Relaxed crystal structures

NaReO2F4 (P-421m), relaxed in r2SCAN+rVV10:
{"group": "P-42_1m", "cell": {"a": 4.929, "c": 9.078}, "sites": [["Na", "2c", 0, 0.5, 0.0909], ["Re", "2c", 0, 0.5, 0.706], ["O", "4e", 0.1894, 0.6894, 0.5911], ["F", "4e", 0.178, 0.678, 0.8816], ["F", "4e", 0.2354, 0.7354, 0.2588]]}

LiTcO2F4 (P-421m), relaxed in r2SCAN+rVV10:
{"group": "P-42_1m", "cell": {"a": 4.628, "c": 8.697}, "sites": [["Li", "2c", 0, 0.5, 0.0793], ["Tc", "2c", 0, 0.5, 0.7212], ["O", "4e", 0.1991, 0.6991, 0.6025], ["F", "4e", 0.1889, 0.6889, 0.9037], ["F", "4e", 0.2179, 0.7179, 0.2432]]}

K2TiOF4 (Pnma), relaxed in r2SCAN+rVV10:
{"group": "Pnma", "cell": {"a": 7.215, "b": 5.547, "c": 11.507}, "sites": [["K", "4c", 0.0101, 0.25, 0.2256], ["K", "4c", 0.356, 0.25, 0.9228], ["Ti", "4c", 0.3557, 0.25, 0.5568], ["O", "4a", 0, 0, 0], ["F", "4c", 0.2058, 0.25, 0.4157], ["F", "4c", 0.477, 0.25, 0.7016], ["F", "8d", 0.1821, 0.0129, 0.6179]]}

Ag2TiOF4 (Pnma), relaxed in r2SCAN+rVV10:
{"group": "Pnma", "cell": {"a": 7.06, "b": 5.46, "c": 10.725}, "sites": [["Ag", "4c", 0.0031, 0.25, 0.2251], ["Ag", "4c", 0.3461, 0.25, 0.9253], ["Ti", "4c", 0.3445, 0.25, 0.5559], ["O", "4a", 0, 0, 0], ["F", "4c", 0.2077, 0.25, 0.3979], ["F", "4c", 0.4456, 0.25, 0.7171], ["F", "8d", 0.1602, 0.0077, 0.6108]]}

In2TiOF4 (Pnma), relaxed in r2SCAN+rVV10:
{"group": "Pnma", "cell": {"a": 7.235, "b": 5.603, "c": 12.646}, "sites": [["In", "4c", -0.0596, 0.25, 0.2692], ["In", "4c", 0.3488, 0.25, 0.912], ["Ti", "4c", 0.3599, 0.25, 0.5482], ["O", "4a", 0, 0, 0], ["F", "4c", 0.1967, 0.25, 0.4263], ["F", "4c", 0.4487, 0.25, 0.6858], ["F", "8d", 0.1666, 0.0114, 0.5979]]}

In2ZrOF4 (Pnma), relaxed in r2SCAN+rVV10:
{"group": "Pnma", "cell": {"a": 7.394, "b": 6.048, "c": 12.552}, "sites": [["In", "4c", 0.959, 0.25, 0.2728], ["In", "4c", 0.3588, 0.25, 0.8993], ["Zr", "4c", 0.3547, 0.25, 0.5518], ["O", "4a", 0, 0, 0], ["F", "4c", 0.1741, 0.25, 0.4249], ["F", "4c", 0.4474, 0.25, 0.7037], ["F", "8d", 0.1496, 0.0226, 0.61]]}

BeSn2OF4 (C2/m), relaxed in r2SCAN+rVV10:
{"group": "C2/m", "cell": {"a": 13.496, "b": 5.477, "c": 6.801, "beta": 119.18}, "sites": [["Sn", "4i", 0.148, 0, 0.139], ["Sn", "4i", 0.5197, 0, 0.269], ["Be", "4i", 0.1625, 0, 0.6899], ["F", "4i", 0.0912, 0, 0.4312], ["F", "4i", 0.2899, 0, 0.7601], ["F", "8j", 0.1349, 0.224, 0.8011], ["O", "4g", 0, 0.2494, 0]]}

BeSn2OF4 (P-1), relaxed in r2SCAN+rVV10:
{"group": "P-1", "cell": {"a": 5.545, "b": 6.937, "c": 7.027, "alpha": 113.84, "beta": 105.65, "gamma": 99.35}, "sites": [["Be", "2i", 0.1705, 0.2017, 0.3273], ["Sn", "2i", 0.1269, 0.6461, 0.2916], ["Sn", "2i", 0.4282, 0.226, 0.9464], ["O", "2i", 0.241, 0.4798, 0.989], ["F", "2i", 0.0388, 0.6808, 0.7308], ["F", "2i", 0.0536, 0.9486, 0.1806], ["F", "2i", 0.2472, 0.2612, 0.5762], ["F", "2i", 0.4068, 0.2986, 0.2778]]}

AgTcO2F4 (P-421m), relaxed in r2SCAN:
{"group": "P-42_1m", "cell": {"a": 5.027, "c": 9.57}, "sites": [["Ag", "2c", 0, 0.5, 0.0849], ["Tc", "2c", 0, 0.5, 0.6989], ["O", "4e", 0.1849, 0.6849, 0.5925], ["F", "4e", 0.1744, 0.6744, 0.8666], ["F", "4e", 0.24, 0.74, 0.2673]]}

SnMoO2F4 (P-421m), relaxed in r2SCAN:
{"group": "P-42_1m", "cell": {"a": 5.682, "c": 8.497}, "sites": [["Sn", "2c", 0, 0.5, 0.1186], ["Mo", "2c", 0, 0.5, 0.6942], ["O", "4e", 0.1671, 0.6671, 0.5756], ["F", "4e", 0.1684, 0.6684, 0.9142], ["F", "4e", 0.2738, 0.7738, 0.2375]]}

Cd2(BF4)As (I-42d), relaxed in r2SCAN+rVV10:
{"group": "I-42d", "cell": {"a": 6.883, "c": 13.71}, "sites": [["As", "4a", 0, 0, 0], ["B", "4b", 0, 0, 0.5], ["Cd", "8d", 0.0945, 0.25, 0.125], ["F", "16e", 0.3344, 0.4821, 0.0589]]}

Cd2(BF4)As (P212121), relaxed in r2SCAN+rVV10:
{"group": "P2_12_12_1", "cell": {"a": 6.673, "b": 6.911, "c": 12.707}, "sites": [["Cd", "4a", 0.1318, 0.0849, 0.2424], ["Cd", "4a", 0.226, 0.3704, 0.9796], ["B", "4a", 0.0115, 0.2686, 0.6305], ["As", "4a", 0.0293, 0.8324, 0.3763], ["F", "4a", 0.0009, 0.865, 0.7725], ["F", "4a", 0.0255, 0.4027, 0.5486], ["F", "4a", 0.1701, 0.6634, 0.8818], ["F", "4a", 0.1742, 0.1426, 0.6279]]}

Zn2(BF4)As (P212121), relaxed in r2SCAN:
{"group": "P2_12_12_1", "cell": {"a": 6.374, "b": 6.635, "c": 12.045}, "sites": [["Zn", "4a", 0.1189, 0.0462, 0.2398], ["Zn", "4a", 0.2451, 0.3635, 0.9914], ["B", "4a", 0.0036, 0.2666, 0.6295], ["As", "4a", 0.0155, 0.8054, 0.3739], ["F", "4a", 0.0426, 0.8533, 0.7672], ["F", "4a", 0.0162, 0.4192, 0.5494], ["F", "4a", 0.1619, 0.6358, 0.8983], ["F", "4a", 0.1935, 0.1618, 0.6328]]}

Zn2SbBF4 (P212121), relaxed in r2SCAN+rVV10:
{"group": "P2_12_12_1", "cell": {"a": 6.469, "b": 6.749, "c": 12.839}, "sites": [["Zn", "4a", 0.1526, 0.0637, 0.2406], ["Zn", "4a", 0.2632, 0.394, 0.9863], ["B", "4a", 0.0048, 0.2576, 0.626], ["Sb", "4a", 0.0061, 0.8259, 0.3757], ["F", "4a", 0.0226, 0.8734, 0.784], ["F", "4a", 0.0181, 0.3799, 0.5381], ["F", "4a", 0.1702, 0.6348, 0.8843], ["F", "4a", 0.1837, 0.1434, 0.6341]]}

Cd2SbBF4 (P212121), relaxed in r2SCAN+rVV10:
{"group": "P2_12_12_1", "cell": {"a": 6.844, "b": 7.034, "c": 13.705}, "sites": [["Cd", "4a", 0.158, 0.0953, 0.2449], ["Cd", "4a", 0.26, 0.3941, 0.9818], ["B", "4a", 0.0108, 0.2532, 0.6268], ["Sb", "4a", 0.012, 0.8456, 0.378], ["F", "4a", -0.0037, 0.8761, 0.7927], ["F", "4a", 0.0264, 0.3566, 0.5399], ["F", "4a", 0.1689, 0.6517, 0.8748], ["F", "4a", 0.166, 0.1263, 0.6349]]}

Zn2SbBF4 (Pna21), relaxed in r2SCAN+rVV10:
{"group": "Pna2_1", "cell": {"a": 7.819, "b": 9.462, "c": 7.594}, "sites": [["Sb", "4a", 0.1327, 0.096, 0], ["B", "4a", 0.3876, 0.118, 0.4965], ["Zn", "4a", 0.0293, 0.0846, 0.317], ["Zn", "4a", 0.4269, 0.2015, 0.9317], ["F", "4a", 0.2169, 0.1621, 0.5095], ["F", "4a", 0.4661, 0.1889, 0.3556], ["F", "4a", 0.4742, 0.1471, 0.6528], ["F", "4a", 0.3884, 0.9723, 0.463]]}

Zn2SbBF4 (P212121), relaxed in r2SCAN+rVV10:
{"group": "P2_12_12_1", "cell": {"a": 7.663, "b": 7.791, "c": 9.486}, "sites": [["Sb", "4a", 0.0111, 0.3893, 0.099], ["Zn", "4a", 0.9411, 0.1951, 0.3082], ["Zn", "4a", 0.8092, 0.2489, 0.9212], ["B", "4a", 0.5005, 0.6255, 0.1232], ["F", "4a", 0.6449, 0.6922, 0.1955], ["F", "4a", 0.473, 0.4572, 0.1682], ["F", "4a", 0.5387, 0.6226, -0.0224], ["F", "4a", 0.3522, 0.7256, 0.147]]}
